Relaxed structures from a DFT study of these cases:
- Sn on In's site with added H near the interface of amorphous HfO2 on amorphous In2O3
- Sn on In's site near the interface of amorphous HfO2 on amorphous In2O3

They can include metastable forms and reference structures, such as a clean host or a free molecule. Learned potentials proposed many of the starting structures, and made any amorphous part.

A periodic cell (HHf40In51O158Sn, charge +2), relaxed in r2SCAN:
251
Lattice="11 0 0 0 11 0 0 0 26.2338" pbc="T T T"
O 10.879 9.502 0.018
Hf 7.706 8.145 0.226
Hf 5.537 5.518 0.315
O 9.505 7.167 0.281
O 5.812 9.483 0.264
O 10.943 4.588 0.462
O 3.842 6.475 0.534
In 9.809 0.238 0.624
O 1.06 0.853 0.551
O 7.716 0.876 0.732
In 1.764 5.717 0.673
O 2.702 3.703 0.992
O 2.782 9.722 1.107
In 5.717 0.367 1.386
In 0.756 2.899 1.377
In 4.277 8.314 1.411
O 3.779 1.308 1.594
O 6.474 7.204 1.625
O 8.67 9.37 1.658
O 9.9 1.993 1.868
In 10.737 8.379 1.906
In 7.931 2.89 2.029
O 5.567 4.646 2.092
O 1.546 7.345 2.111
In 2.129 0.19 2.448
O 6.1 2.057 2.617
In 4.185 3.111 2.69
O 1.048 4.855 2.895
O 8.217 4.72 3.13
O 0.209 10.236 3.094
O 5.638 10.211 3.234
O 1.379 2.006 3.275
In 7.502 9.237 3.329
In 6.431 6.007 3.445
O 4.281 7.526 3.406
In 10.152 5.375 3.573
O 10.032 7.483 3.716
In 2.37 6.503 3.828
In 10.302 1.448 3.895
O 8.268 1.998 4.058
O 3.511 4.562 4.181
In 6.365 0.994 4.536
O 7.163 7.626 4.485
O 2.724 10.596 4.478
O 4.369 2.054 4.634
In 1.574 3.663 4.649
O 10.43 3.469 4.709
In 4.279 9.088 4.847
O 7.929 10.457 4.945
In 0.849 9.654 5.059
O 2.283 8.1 5.335
In 8.295 3.679 5.382
O 6.402 5.086 5.405
O 1.315 5.636 5.609
In 8.978 7.58 5.598
O 10.752 0.527 5.693
O 9.267 5.551 5.698
In 4.801 3.772 5.808
In 3.236 0.932 6.088
O 5.159 10.75 6.135
O 6.721 2.48 6.16
O 1.875 2.623 6.429
O 10.412 8.926 6.474
O 4.674 7.955 6.648
In 9.047 10.602 6.648
In 10.794 5.02 7.038
In 2.659 6.783 7.047
In 6.073 6.373 7.13
O 7.647 7.942 7.166
O 4.218 5.238 7.285
In 0.366 1.653 7.516
O 4.248 2.365 7.465
O 9.731 3.164 7.452
O 1.925 10.931 7.533
In 6.068 1.402 7.778
In 5.83 9.366 7.813
O 7.477 10.818 8.07
O 1.602 5.089 8.191
O 10.188 0.137 8.397
O 10.161 6.537 8.376
In 3.014 3.669 8.528
In 0.395 9.301 8.536
O 7.337 5.191 8.595
O 1.756 7.758 8.674
O 4.793 10.965 8.933
In 8.319 7.202 9.068
O 6.063 7.693 9.09
In 8.758 3.525 9.326
O 1.56 2.209 9.356
In 2.745 0.403 9.468
O 6.713 2.417 9.52
In 0.745 6.106 9.797
O 9.603 8.93 9.755
In 8.703 10.866 9.999
O 10.472 4.414 10.061
In 6.079 4.488 10.147
O 4.099 4.064 10.243
O 1.431 10.061 10.358
In 5.663 0.873 10.712
O 9.378 1.817 10.656
O 6.784 10.059 10.837
O 3.708 7.311 11.039
In 0.42 2.928 11.103
In 5.771 7.951 11.118
O 7.989 7.267 11.2
O 3.689 0.958 11.281
O 7.867 4.273 11.299
O 1.694 4.873 11.535
In 2.244 8.579 11.548
O 0.527 7.305 11.561
O 5.796 5.869 11.744
In 9.69 8.291 11.813
In 3.724 5.377 11.971
H 0.749 10.464 12.002
O 9.032 10.266 12.274
O 6.672 1.304 12.441
In 8.316 2.608 12.416
O 1.14 1.816 12.751
In 7.72 5.849 12.766
O 0.651 9.95 12.845
In 3.207 2.139 12.904
O 10.216 3.758 12.935
In 0.298 5.569 13.018
O 4.502 3.668 13.12
O 5.841 8.636 13.112
In 6.984 10.345 13.079
O 3.144 8.878 13.423
O 9.591 6.912 13.499
Sn 10.103 10.759 13.924
O 9.306 1.558 13.985
O 7.25 3.385 14.211
O 4.034 6.046 14.162
O 1.573 4.094 14.262
O 3.697 0.908 14.501
Hf 0.211 2.704 14.538
In 2.237 10.382 14.526
O 6.769 5.913 14.608
Hf 4.537 8.049 14.674
O 9.056 9.267 14.728
Hf 5.44 4.225 14.82
O 0.805 6.418 14.899
O 6.959 0.223 15.086
O 0.508 0.558 15.109
Hf 10.404 7.755 15.467
Hf 7.939 2.12 15.648
Hf 2.508 5.47 15.556
O 1.074 8.934 15.559
O 9.68 3.493 15.725
O 6.277 8.393 15.694
O 3.617 3.777 15.919
O 3.801 9.713 15.969
Hf 4.887 0.565 16.18
O 5.894 2.497 16.23
O 9.13 6.365 16.339
O 3.356 7.213 16.301
O 9.191 0.661 16.512
O 0.977 2.443 16.545
Hf 7.071 6.751 16.51
Hf 8.024 9.937 16.561
O 5.662 5.263 16.737
O 9.921 9.079 17.027
Hf 2.257 8.611 17.247
Hf 0.112 0.842 17.415
Hf 9.329 4.591 17.353
O 1.843 5.027 17.403
O 7.987 3.079 17.534
O 6.229 10.682 17.462
O 3.612 1.066 17.587
Hf 2.597 3.09 17.66
O 7.618 8.289 17.772
O 1.368 10.378 17.927
O 0.704 7.428 17.975
Hf 6.223 3.907 18.065
O 7.613 5.514 18.301
O 4.415 3.298 18.586
O 10.647 4.422 18.754
O 8.475 10.306 18.803
O 1.494 1.668 18.944
O 10.053 1.577 19.006
Hf 10.077 8.573 18.984
O 3.14 9.01 19.091
Hf 6.543 9.632 19.147
Hf 1.251 5.811 19.317
Hf 2.897 0.11 19.398
O 5.785 7.813 19.408
O 2.139 3.871 19.643
O 3.164 6.231 19.616
O 9.01 7.201 19.91
O 4.922 10.656 19.933
Hf 0.239 2.925 20.147
O 6.077 4.452 20.112
Hf 7.098 6.386 20.257
O 10.5 9.969 20.339
Hf 8.928 0.574 20.419
O 0.454 7.504 20.506
Hf 3.993 7.684 20.513
O 7.183 1.78 20.582
Hf 4.077 3.629 20.554
O 3.646 1.657 20.799
O 0.286 4.929 21.143
O 7.181 10.215 21.05
O 1.937 10.71 21.214
O 9.584 2.458 21.328
O 8.421 5.106 21.28
O 5.432 6.665 21.537
Hf 5.618 0.741 21.556
Hf 7.428 3.466 21.84
Hf 9.881 6.513 21.838
Hf 0.856 9.087 21.788
O 1.093 2.466 21.987
O 3.192 4.699 21.985
O 7.781 7.556 22.009
O 2.748 8.054 22.054
O 5.358 2.812 22.166
O 9.276 0.129 22.383
O 9.995 8.506 22.635
O 4.24 10.892 22.733
Hf 2.484 1.061 22.824
Hf 8.033 9.546 22.892
Hf 1.315 4.45 23.007
O 0.667 6.48 23.132
O 6.44 4.78 23.176
Hf 10.227 1.77 23.282
Hf 6.455 6.801 23.402
O 6.762 0.313 23.499
O 8.211 2.773 23.511
Hf 4.423 4.39 23.628
O 6.149 8.83 23.645
O 0.81 0.565 23.793
O 2.99 2.811 23.819
O 9.24 6.258 23.894
O 1.136 9.014 23.858
O 10.761 3.644 24.003
O 4.552 6.424 24.022
Hf 2.602 7.289 24.043
O 2.484 5.213 24.487
Hf 5.016 10.296 24.551
Hf 10.451 7.865 24.702
O 8.575 9.011 24.802
O 3.138 0.443 24.86
O 3.5 8.911 24.929
O 9.356 1.111 25.012
Hf 7.427 1.767 25.102
In 9.404 4.727 25.323
O 6.9 6.55 25.419
O 4.979 3.886 25.517
O 5.48 1.131 25.573
O 1.229 7.296 25.611
Hf 1.775 10.121 25.557
In 3.543 2.255 25.88
O 7.846 3.586 26.182

A periodic cell (HHf40In51O158Sn, charge +2), relaxed in r2SCAN:
251
Lattice="11 0 0 0 11 0 0 0 26.2338" pbc="T T T"
O 10.876 9.497 0.011
Hf 7.715 8.141 0.214
Hf 5.577 5.486 0.325
O 9.521 7.147 0.262
O 5.828 9.465 0.261
O 10.978 4.594 0.447
O 3.888 6.452 0.532
In 9.827 0.239 0.623
O 1.068 0.841 0.564
In 1.804 5.711 0.605
O 7.728 0.884 0.744
O 2.725 3.69 0.992
O 2.786 9.695 1.104
In 5.732 0.346 1.389
In 0.775 2.908 1.395
In 4.29 8.298 1.402
O 3.795 1.285 1.592
O 6.52 7.179 1.64
O 8.674 9.35 1.657
O 9.919 1.992 1.875
In 10.74 8.344 1.888
In 7.941 2.856 2.037
O 5.589 4.608 2.1
O 1.539 7.288 2.096
In 2.14 0.164 2.444
O 6.112 2.024 2.643
In 4.199 3.075 2.702
O 1.051 4.796 2.907
O 8.245 4.681 3.125
O 0.213 10.205 3.077
O 5.641 10.175 3.235
O 1.398 1.973 3.281
In 7.496 9.175 3.318
In 6.47 5.954 3.446
O 4.282 7.496 3.39
In 10.17 5.35 3.589
O 10.032 7.466 3.72
In 2.384 6.45 3.801
In 10.327 1.419 3.895
O 8.285 1.945 4.075
O 3.527 4.514 4.19
In 6.372 0.944 4.55
O 7.153 7.581 4.503
O 2.716 10.555 4.491
O 4.374 1.994 4.654
O 10.444 3.43 4.732
In 1.588 3.62 4.661
In 4.272 9.04 4.844
O 7.914 10.393 4.949
In 0.837 9.585 5.023
O 2.285 8.05 5.311
In 8.313 3.621 5.4
O 6.42 5.014 5.4
O 1.32 5.599 5.596
In 8.967 7.546 5.615
O 10.782 0.488 5.692
O 9.263 5.518 5.684
In 4.814 3.706 5.82
In 3.234 0.869 6.114
O 6.732 2.415 6.185
O 5.144 10.684 6.162
O 1.891 2.574 6.441
O 10.404 8.893 6.465
O 4.668 7.889 6.649
In 9.06 10.586 6.623
In 10.797 4.991 7.021
In 2.674 6.731 7.022
In 6.082 6.318 7.102
O 7.611 7.886 7.179
O 4.235 5.18 7.282
O 9.731 3.139 7.446
In 0.385 1.625 7.53
O 4.247 2.3 7.488
O 1.954 10.882 7.614
In 6.067 1.362 7.822
In 5.823 9.323 7.801
O 7.491 10.785 8.062
O 1.614 5.04 8.167
O 10.22 0.1 8.374
O 10.129 6.486 8.36
In 3.015 3.614 8.543
In 0.398 9.246 8.53
O 7.308 5.194 8.61
O 1.762 7.72 8.632
O 4.843 10.891 9.031
In 8.299 7.207 9.103
O 6.069 7.755 9.172
In 8.762 3.581 9.31
O 1.57 2.151 9.382
In 2.748 0.327 9.558
O 6.676 2.399 9.554
O 9.593 8.873 9.713
In 0.759 6.077 9.757
In 8.752 10.898 9.923
O 10.494 4.407 10.063
O 4.077 4.081 10.246
In 6.056 4.468 10.162
O 1.343 10.031 10.476
O 9.33 1.893 10.58
In 5.722 0.842 10.775
In 0.407 2.883 11.096
O 7.068 10.152 11.055
O 3.644 7.36 11.16
In 5.734 7.937 11.187
O 3.729 0.927 11.326
O 7.862 4.302 11.281
O 7.957 7.334 11.259
H 10.972 10.533 11.339
O 1.7 4.792 11.54
O 0.526 7.217 11.506
In 2.14 8.583 11.736
O 10.043 10.566 11.749
O 5.768 5.859 11.757
In 9.734 8.269 11.819
In 3.69 5.379 11.989
In 8.308 2.632 12.393
O 6.635 1.36 12.541
O 1.117 1.733 12.758
In 7.701 5.832 12.784
In 3.187 2.114 12.933
O 10.227 3.693 12.899
In 0.28 5.508 12.972
O 5.679 8.745 13.122
O 4.454 3.678 13.156
In 6.88 10.406 13.256
O 9.535 6.777 13.44
O 0.067 9.014 13.492
O 3.034 8.937 13.565
Sn 10.155 10.772 13.791
O 9.263 1.532 13.944
O 7.263 3.53 14.195
O 3.996 6.089 14.188
O 1.555 4.076 14.283
O 8.598 9.624 14.349
Hf 0.21 2.683 14.531
O 3.641 0.955 14.589
O 6.677 6.053 14.587
Hf 5.409 4.319 14.825
O 0.819 6.428 14.825
Hf 4.526 8.095 14.754
In 2.246 10.374 14.804
O 0.489 0.515 15.076
O 6.798 0.412 15.173
Hf 10.501 7.857 15.183
Hf 7.93 2.222 15.634
Hf 2.484 5.504 15.576
O 9.706 3.538 15.683
O 6.336 8.497 15.719
O 1.193 8.848 15.782
O 3.601 3.843 15.951
O 3.903 9.748 16.046
Hf 4.874 0.657 16.224
O 9.16 6.44 16.243
O 5.895 2.633 16.257
O 3.371 7.222 16.374
O 9.141 0.746 16.494
O 0.972 2.407 16.538
Hf 7.136 6.811 16.482
Hf 7.936 10.036 16.466
O 5.683 5.359 16.731
O 9.834 9.155 16.7
Hf 9.38 4.68 17.298
Hf 0.085 0.847 17.433
O 1.743 5.062 17.396
Hf 2.231 8.506 17.446
O 8.021 3.186 17.497
O 6.2 10.717 17.488
O 3.609 1.16 17.652
Hf 2.564 3.143 17.683
O 7.732 8.347 17.798
O 1.407 10.411 17.904
Hf 6.23 3.981 18.033
O 0.591 7.482 18.111
O 7.647 5.587 18.261
O 4.396 3.418 18.576
O 8.467 10.382 18.736
O 10.607 4.442 18.785
Hf 9.84 8.617 18.763
O 10.043 1.592 19.018
O 1.463 1.707 18.953
O 3.133 9.085 19.221
Hf 6.537 9.677 19.151
Hf 2.891 0.166 19.414
Hf 1.181 5.832 19.395
O 5.794 7.851 19.389
O 3.1 6.345 19.521
O 2.129 3.912 19.664
O 9.044 7.207 19.886
O 4.942 10.721 19.934
O 6.113 4.47 20.096
Hf 0.22 2.942 20.167
Hf 7.122 6.405 20.231
O 10.449 9.874 20.211
Hf 8.931 0.58 20.413
Hf 4.002 7.684 20.53
O 7.193 1.787 20.582
Hf 4.084 3.65 20.554
O 0.506 7.399 20.666
O 3.633 1.694 20.805
O 7.21 10.231 21.034
O 0.266 4.897 21.194
O 1.876 10.763 21.216
O 9.568 2.465 21.338
O 8.423 5.125 21.27
O 5.457 6.655 21.513
Hf 5.627 0.768 21.565
Hf 0.82 9.091 21.728
Hf 7.444 3.479 21.828
Hf 9.888 6.52 21.848
O 1.075 2.465 22.009
O 3.193 4.732 21.982
O 7.79 7.578 21.984
O 2.761 8.07 22.057
O 5.367 2.833 22.154
O 9.334 0.107 22.357
O 10 8.512 22.632
O 4.238 10.906 22.727
Hf 2.466 1.06 22.837
Hf 8.049 9.549 22.884
Hf 1.314 4.437 23.044
O 6.451 4.78 23.181
O 0.634 6.443 23.224
Hf 10.224 1.773 23.292
Hf 6.484 6.798 23.387
O 6.773 0.319 23.482
O 8.207 2.768 23.508
Hf 4.433 4.405 23.626
O 6.161 8.832 23.628
O 0.81 0.591 23.845
O 2.985 2.826 23.814
O 1.14 9.029 23.821
O 9.195 6.272 23.889
O 10.751 3.642 24.027
O 4.563 6.437 23.984
Hf 2.616 7.308 24.02
O 2.502 5.225 24.514
Hf 5.025 10.295 24.535
Hf 10.471 7.862 24.687
O 8.583 9.007 24.793
O 3.146 0.437 24.865
O 3.517 8.914 24.916
O 9.343 1.097 25.009
Hf 7.43 1.78 25.106
In 9.41 4.759 25.342
O 6.895 6.554 25.417
O 4.996 3.876 25.507
Hf 1.775 10.104 25.548
O 5.495 1.117 25.573
O 1.273 7.363 25.617
In 3.554 2.246 25.878
O 7.849 3.598 26.191

A periodic cell (HHf40In51O158Sn, charge +4), relaxed in r2SCAN:
251
Lattice="11 0 0 0 11 0 0 0 26.2338" pbc="T T T"
O 10.88 9.475 0.019
Hf 7.707 8.126 0.234
Hf 5.544 5.499 0.317
O 9.511 7.159 0.314
O 5.826 9.482 0.269
O 10.937 4.554 0.484
O 3.844 6.456 0.541
In 9.779 0.192 0.642
O 1.064 0.803 0.554
In 1.804 5.628 0.582
O 7.713 0.864 0.739
O 2.689 3.654 0.992
O 2.706 9.613 1.182
In 0.735 2.817 1.288
In 5.732 0.358 1.395
In 4.329 8.303 1.395
O 3.782 1.268 1.593
O 6.445 7.206 1.627
O 8.653 9.368 1.673
O 9.883 1.959 1.867
In 10.698 8.381 1.907
In 7.928 2.901 2.032
O 5.56 4.63 2.098
O 1.496 7.25 2.077
In 2.124 0.183 2.465
O 6.109 2.042 2.633
In 4.186 3.086 2.691
O 1.058 5.003 2.905
O 8.208 4.756 3.07
O 0.197 10.239 3.073
O 1.374 2.051 3.228
O 5.61 10.209 3.249
In 6.433 6.004 3.444
O 4.273 7.545 3.404
In 7.484 9.257 3.352
In 10.109 5.418 3.55
O 10.07 7.523 3.748
In 2.419 6.521 3.846
In 10.298 1.477 3.892
O 8.269 2.064 4.091
O 3.506 4.561 4.161
O 7.192 7.62 4.476
O 2.675 10.629 4.505
In 6.344 1.02 4.565
O 4.352 2.063 4.642
O 10.455 3.517 4.647
In 1.582 3.686 4.623
In 4.248 9.129 4.835
O 7.894 10.508 4.947
In 0.791 9.652 5.046
O 2.251 8.126 5.298
In 8.274 3.698 5.438
O 6.396 5.095 5.41
O 1.34 5.649 5.602
In 8.972 7.593 5.638
O 10.72 0.548 5.684
O 9.256 5.561 5.654
In 4.79 3.786 5.811
In 3.203 0.948 6.118
O 6.697 2.485 6.195
O 5.111 10.771 6.163
O 1.837 2.638 6.401
O 10.371 8.967 6.486
O 4.627 7.984 6.625
In 8.999 10.629 6.664
In 10.793 5.036 6.982
In 2.649 6.827 7.025
In 6.035 6.412 7.127
O 7.6 7.968 7.171
O 4.189 5.268 7.261
O 9.69 3.215 7.424
In 0.33 1.679 7.499
O 4.21 2.399 7.46
O 1.886 10.968 7.601
In 6.023 1.438 7.833
In 5.748 9.414 7.829
O 7.424 10.839 8.095
O 1.566 5.108 8.172
O 10.094 6.541 8.304
O 10.133 0.2 8.396
In 2.991 3.708 8.521
O 7.304 5.236 8.605
O 1.688 7.808 8.608
In 0.39 9.41 8.575
O 4.736 0.034 8.997
In 8.275 7.263 9.072
O 5.969 7.74 9.076
O 1.511 2.255 9.325
In 8.695 3.589 9.311
In 2.708 0.448 9.547
O 6.654 2.468 9.56
In 0.702 6.167 9.712
O 9.586 8.966 9.727
In 8.646 10.9 10.004
O 10.367 4.535 10.096
O 4.053 4.17 10.213
In 6.037 4.536 10.155
O 1.365 10.154 10.488
O 9.33 1.891 10.611
In 5.582 0.966 10.803
O 6.657 10.109 10.881
In 0.363 2.972 11
O 3.55 7.448 11.126
In 5.641 8.062 11.093
O 7.918 7.394 11.172
O 3.608 1.162 11.352
O 7.805 4.312 11.353
O 1.66 4.782 11.527
O 0.464 7.222 11.469
O 5.71 5.98 11.668
In 9.689 8.323 11.804
In 2.02 8.652 11.76
In 3.662 5.436 11.945
H 1.211 0.692 11.99
O 8.983 10.346 12.175
In 8.314 2.628 12.433
O 6.676 1.326 12.495
O 1.065 1.518 12.498
In 7.607 5.959 12.7
O 10.303 3.607 12.898
In 0.179 5.515 12.874
In 3.148 2.271 13.083
O 4.584 3.714 13.095
O 5.804 8.632 13.148
In 6.971 10.345 13.099
O 0.215 9.126 13.294
O 9.495 6.807 13.405
O 3.107 8.963 13.51
Sn 10.075 10.674 13.828
O 9.296 1.499 14.004
O 3.89 6.079 14.083
O 1.725 3.721 14.152
O 7.311 3.39 14.279
O 6.637 5.94 14.537
O 3.66 0.906 14.576
Hf 0.153 2.599 14.596
Hf 4.501 8.01 14.674
O 8.884 9.288 14.692
Hf 5.477 4.183 14.825
O 0.75 6.241 14.773
In 2.236 10.331 14.751
O 0.506 0.488 15.005
O 6.936 0.229 15.117
Hf 10.441 7.791 15.225
Hf 2.478 5.398 15.5
Hf 7.953 2.075 15.676
O 9.756 3.475 15.726
O 6.273 8.364 15.678
O 1.143 8.79 15.737
O 3.647 3.769 15.914
O 3.844 9.652 16.064
Hf 4.912 0.546 16.212
O 9.154 6.348 16.21
O 5.919 2.471 16.268
O 3.359 7.098 16.31
Hf 7.123 6.703 16.434
O 9.232 0.622 16.545
Hf 8.036 9.913 16.542
O 1.006 2.33 16.553
O 5.726 5.229 16.723
O 9.879 8.897 16.961
Hf 9.384 4.625 17.332
O 1.803 4.965 17.363
Hf 2.342 8.489 17.367
Hf 0.125 0.793 17.493
O 8.053 3.094 17.516
O 6.277 10.693 17.488
O 3.622 1.042 17.617
Hf 2.618 3.06 17.665
O 7.523 8.272 17.72
O 1.355 10.287 17.979
Hf 6.274 3.886 18.064
O 0.783 7.38 18.097
O 7.67 5.523 18.267
O 4.441 3.305 18.576
O 10.652 4.403 18.781
O 8.547 10.212 18.812
O 10.066 1.55 19.039
O 1.506 1.632 18.973
Hf 10.179 8.558 18.982
O 3.198 8.998 19.186
Hf 6.573 9.632 19.166
Hf 2.933 0.096 19.434
Hf 1.272 5.763 19.354
O 5.819 7.825 19.478
O 2.165 3.839 19.643
O 3.196 6.209 19.599
O 9.052 7.218 19.871
O 4.972 10.69 19.932
O 6.134 4.436 20.097
Hf 0.253 2.902 20.17
Hf 7.152 6.371 20.235
Hf 8.954 0.533 20.446
O 10.55 9.952 20.367
Hf 4.11 3.626 20.548
O 7.222 1.765 20.591
O 0.48 7.473 20.578
Hf 4.027 7.625 20.564
O 3.669 1.658 20.813
O 7.22 10.213 21.06
O 0.318 4.903 21.171
O 1.974 10.695 21.248
O 8.46 5.104 21.277
O 9.605 2.436 21.351
O 5.484 6.591 21.548
Hf 5.647 0.747 21.563
Hf 7.478 3.453 21.84
Hf 0.883 9.076 21.817
Hf 9.911 6.512 21.854
O 1.111 2.442 22.009
O 3.216 4.687 21.995
O 7.819 7.545 22
O 2.782 8.021 22.094
O 5.395 2.816 22.159
O 9.306 0.105 22.406
O 10.02 8.495 22.668
O 4.27 10.889 22.744
Hf 2.506 1.044 22.839
Hf 8.052 9.529 22.907
Hf 1.343 4.421 23.027
O 6.492 4.748 23.208
O 0.677 6.446 23.176
Hf 10.252 1.746 23.304
Hf 6.511 6.769 23.405
O 6.79 0.291 23.514
O 8.246 2.757 23.523
Hf 4.47 4.369 23.623
O 6.165 8.8 23.643
O 0.836 0.535 23.817
O 3.02 2.796 23.825
O 9.237 6.245 23.909
O 1.164 8.985 23.886
O 10.795 3.618 24.035
O 4.59 6.398 24.026
Hf 2.642 7.273 24.067
O 2.505 5.193 24.523
Hf 5.042 10.279 24.55
Hf 10.459 7.845 24.721
O 8.581 8.99 24.819
O 3.157 0.409 24.886
O 9.376 1.095 25.035
O 3.522 8.887 24.979
Hf 7.444 1.751 25.105
In 9.403 4.693 25.317
O 6.918 6.529 25.435
O 4.988 3.869 25.524
O 5.495 1.118 25.572
O 1.238 7.264 25.631
Hf 1.781 10.097 25.567
In 3.579 2.232 25.876
O 7.845 3.571 26.186

A periodic cell (HHf40In51O158Sn, charge +2), relaxed in r2SCAN:
251
Lattice="11 0 0 0 11 0 0 0 26.2338" pbc="T T T"
Hf 7.709 8.148 0.195
Hf 5.626 5.458 0.303
O 9.519 7.184 0.28
O 5.814 9.486 0.283
O 10.945 4.596 0.408
In 1.807 5.677 0.498
O 3.914 6.411 0.499
O 1.025 0.866 0.574
In 9.805 0.246 0.664
O 7.694 0.916 0.767
O 2.679 3.689 0.992
O 2.749 9.698 1.113
In 4.25 8.283 1.313
In 5.684 0.366 1.399
In 0.713 2.924 1.397
O 3.744 1.299 1.598
O 6.509 7.171 1.601
O 8.652 9.39 1.633
In 10.732 8.325 1.836
O 9.859 2.021 1.929
In 7.874 2.889 2.034
O 1.519 7.226 2.022
O 5.581 4.602 2.097
In 2.083 0.18 2.436
O 6.066 2.027 2.671
In 4.171 3.092 2.677
O 0.941 4.744 2.9
O 0.179 10.177 3.016
O 8.163 4.714 3.17
O 1.306 1.966 3.302
O 4.284 7.48 3.346
In 7.457 9.259 3.273
O 5.579 10.21 3.252
In 6.285 6.059 3.439
In 10.103 5.39 3.569
In 2.356 6.439 3.724
O 10.029 7.503 3.712
In 10.246 1.51 3.965
O 8.211 2.019 4.116
O 3.482 4.542 4.137
O 7.084 7.665 4.448
O 2.641 10.577 4.496
In 6.3 0.974 4.593
In 1.571 3.614 4.623
O 4.298 2.034 4.656
In 4.229 9.068 4.793
O 10.394 3.497 4.893
In 0.745 9.565 4.949
O 7.875 10.448 4.929
O 2.232 8.062 5.205
In 8.107 3.767 5.296
O 6.298 5.107 5.394
O 1.291 5.623 5.519
In 8.865 7.603 5.554
O 10.707 0.484 5.704
O 9.166 5.585 5.666
In 4.737 3.732 5.824
In 3.176 0.886 6.108
O 5.068 10.705 6.143
O 6.638 2.485 6.224
O 1.823 2.576 6.419
O 10.331 8.903 6.444
O 4.578 7.934 6.623
In 8.964 10.609 6.644
In 10.76 4.883 6.819
In 2.607 6.765 6.913
O 4.112 5.214 7.216
In 5.961 6.362 7.182
O 7.556 7.949 7.155
In 0.31 1.647 7.542
O 4.159 2.315 7.52
O 9.806 3.178 7.656
O 1.872 10.9 7.654
In 5.716 9.39 7.817
In 6.028 1.467 7.934
O 1.503 5.062 8.09
O 7.406 10.829 8.075
O 10.113 0.133 8.403
In 0.36 9.397 8.41
In 2.943 3.685 8.542
O 9.838 6.056 8.466
O 1.597 7.779 8.465
O 7.215 5.205 8.598
O 4.75 10.942 9.034
In 8.188 7.268 9.058
O 5.946 7.738 9.104
O 1.499 2.177 9.357
In 9.034 4.026 9.408
In 2.783 0.466 9.514
In 0.638 6.211 9.553
O 6.49 2.33 9.746
O 9.658 8.848 9.653
In 8.619 10.892 10.006
O 4.068 4.342 10.098
In 6.087 4.392 10.183
O 10.733 4.556 10.533
O 9.378 1.884 10.588
O 1.461 10.048 10.564
O 6.728 10.052 10.891
In 5.535 0.836 10.952
In 0.388 2.642 11.162
O 7.964 7.339 11.169
O 3.617 7.357 11.232
In 5.716 7.988 11.171
H 1.059 10.688 11.184
O 7.955 4.305 11.263
O 3.538 1.16 11.367
O 0.624 7.065 11.421
O 5.818 5.874 11.708
In 9.782 8.226 11.722
O 1.987 4.122 11.905
In 3.765 5.344 11.981
In 2.099 8.475 11.982
O 9.105 10.269 12.094
In 8.341 2.579 12.397
O 6.764 1.226 12.535
O 0.793 1.188 12.743
In 0.283 5.288 12.7
In 7.705 5.871 12.735
O 10.291 3.5 12.967
In 2.991 2.385 13.067
O 4.629 3.648 13.116
O 5.89 8.635 13.191
O 0.281 9.04 13.175
In 7.156 10.282 13.189
O 9.603 6.74 13.304
O 3.196 9.044 13.602
Sn 10.33 10.783 13.619
O 9.243 1.435 14.022
O 7.318 3.523 14.14
O 4.064 6.042 14.16
O 1.653 3.702 14.401
O 0.932 6.319 14.453
O 3.627 1.028 14.587
O 6.813 6.04 14.589
Hf 0.123 2.528 14.696
O 9.078 9.393 14.73
Hf 5.483 4.319 14.798
Hf 4.596 8.059 14.77
In 2.281 10.418 14.852
Hf 10.554 7.743 14.985
O 6.943 0.289 15.141
O 0.464 0.409 15.189
Hf 2.492 5.432 15.498
Hf 7.932 2.204 15.603
O 9.708 3.577 15.668
O 1.146 8.735 15.675
O 6.269 8.424 15.844
O 3.68 3.86 15.947
O 3.912 9.726 16.065
Hf 4.945 0.621 16.173
O 5.928 2.595 16.201
O 9.345 6.497 16.202
O 3.351 7.162 16.3
Hf 7.237 6.841 16.464
O 9.144 0.909 16.609
Hf 8.176 10.12 16.576
O 0.904 2.324 16.655
O 5.756 5.394 16.707
O 10.184 9.703 17.19
Hf 9.421 4.691 17.295
O 1.716 5.022 17.313
Hf 2.281 8.498 17.368
Hf 0.067 0.65 17.52
O 8.026 3.232 17.468
O 6.271 10.706 17.464
O 3.708 1.18 17.616
Hf 2.575 3.071 17.634
O 8.018 8.364 17.714
O 1.686 10.422 17.778
Hf 6.249 4.012 18.008
O 0.673 7.458 18.094
O 7.717 5.623 18.24
O 4.413 3.443 18.543
O 10.617 4.424 18.793
Hf 10.008 8.604 18.883
O 8.406 10.424 18.879
O 1.501 1.604 19.01
O 10.065 1.557 19.087
Hf 6.547 9.689 19.144
O 3.195 9.005 19.177
Hf 1.215 5.798 19.345
O 5.874 7.818 19.32
Hf 2.952 0.129 19.365
O 3.154 6.233 19.543
O 2.13 3.862 19.599
O 9.047 7.2 19.941
O 4.97 10.728 19.911
Hf 0.246 2.903 20.149
O 6.151 4.474 20.07
Hf 7.164 6.4 20.217
O 10.54 9.94 20.258
Hf 8.91 0.617 20.466
Hf 4.1 3.664 20.511
Hf 4.033 7.638 20.482
O 7.198 1.812 20.622
O 0.49 7.443 20.58
O 3.689 1.702 20.784
O 7.147 10.242 21.1
O 0.308 4.912 21.166
O 1.971 10.725 21.213
O 8.442 5.131 21.306
O 9.579 2.496 21.38
O 5.49 6.654 21.486
Hf 5.617 0.788 21.552
Hf 0.875 9.088 21.725
Hf 9.912 6.529 21.833
Hf 7.461 3.496 21.859
O 1.096 2.455 21.996
O 3.198 4.717 21.964
O 7.797 7.596 22.013
O 2.797 8.047 22.014
O 5.374 2.869 22.159
O 9.314 0.122 22.403
O 10.024 8.524 22.626
O 4.262 10.924 22.742
Hf 2.473 1.056 22.817
Hf 8.046 9.553 22.891
Hf 1.329 4.442 23.004
O 6.463 4.796 23.206
O 0.688 6.475 23.159
Hf 10.233 1.779 23.313
Hf 6.462 6.819 23.368
O 6.784 0.344 23.55
O 8.221 2.816 23.562
Hf 4.444 4.393 23.601
O 6.162 8.844 23.669
O 0.817 0.587 23.834
O 2.991 2.822 23.803
O 1.176 9.04 23.804
O 9.261 6.277 23.9
O 4.545 6.439 23.935
O 10.777 3.65 24.007
Hf 2.624 7.312 23.988
O 2.492 5.227 24.506
Hf 5.025 10.316 24.55
Hf 10.473 7.878 24.671
O 8.595 9.018 24.796
O 3.135 0.438 24.869
O 3.523 8.907 24.94
O 9.351 1.142 25.057
Hf 7.414 1.77 25.111
In 9.38 4.715 25.291
O 6.91 6.561 25.389
O 4.968 3.875 25.498
Hf 1.764 10.108 25.535
O 5.465 1.138 25.602
O 1.268 7.37 25.588
In 3.519 2.258 25.867
O 7.779 3.653 26.211
O 10.87 9.518 26.223
